Relaxed surfaces of MgCu4Sn (F-43m)

Miller indices refer to the conventional cell with roughly a = 7.0 Å. A slab's termination, or an adsorbate's site, needn't be the most stable one. Unless it was free, the lattice is the bulk crystal's, which may come from another functional.

A (210) slab (28 Cu, 7 Mg and 7 Sn atoms), relaxed in r2SCAN with the first 16 atoms held:
42
Lattice="6.9893 0 0 -3.4947 7.8143 0 0 0 25.2539" pbc="T T F"
Mg 0 6.251 10.672
Cu 4.372 1.171 11.058
Cu 2.618 5.075 11.064
Sn -1.747 3.907 11.453
Cu 2.618 2.74 11.842
Cu -2.618 6.644 11.849
Mg 0 1.563 12.235
Cu 2.618 0.386 12.627
Cu 0.877 4.296 12.621
Sn 1.747 7.033 13.016
Cu 4.372 1.955 13.411
Cu -0.877 5.865 13.405
Mg 3.495 4.689 13.798
Cu -0.877 3.512 14.19
Cu -2.618 7.422 14.184
Sn 1.747 2.344 14.579
Cu 4.053 5.244 7.372
Mg 6.847 0.027 7.74
Cu -0.96 6.645 8.049
Cu 0.93 2.718 8.073
Sn 1.533 5.433 8.132
Cu -0.953 4.262 8.58
Cu 4.318 0.292 8.776
Mg 3.577 3.116 9.03
Cu 6.059 1.946 9.44
Cu 4.371 5.83 9.587
Sn 1.793 0.828 9.856
Cu 0.823 3.579 10.302
Cu 2.614 7.426 10.332
Cu 6.093 1.162 14.951
Cu 0.862 5.045 14.952
Mg -0.033 7.769 15.273
Cu 2.603 6.619 15.747
Cu 4.463 2.77 15.841
Sn -1.88 5.446 16.309
Cu 2.615 4.257 16.459
Cu 0.754 0.427 16.631
Mg 0.039 3.097 16.936
Cu 2.635 1.892 17.132
Cu 0.805 5.826 17.191
Sn 5.179 0.685 17.625
Cu -0.807 7.422 17.819
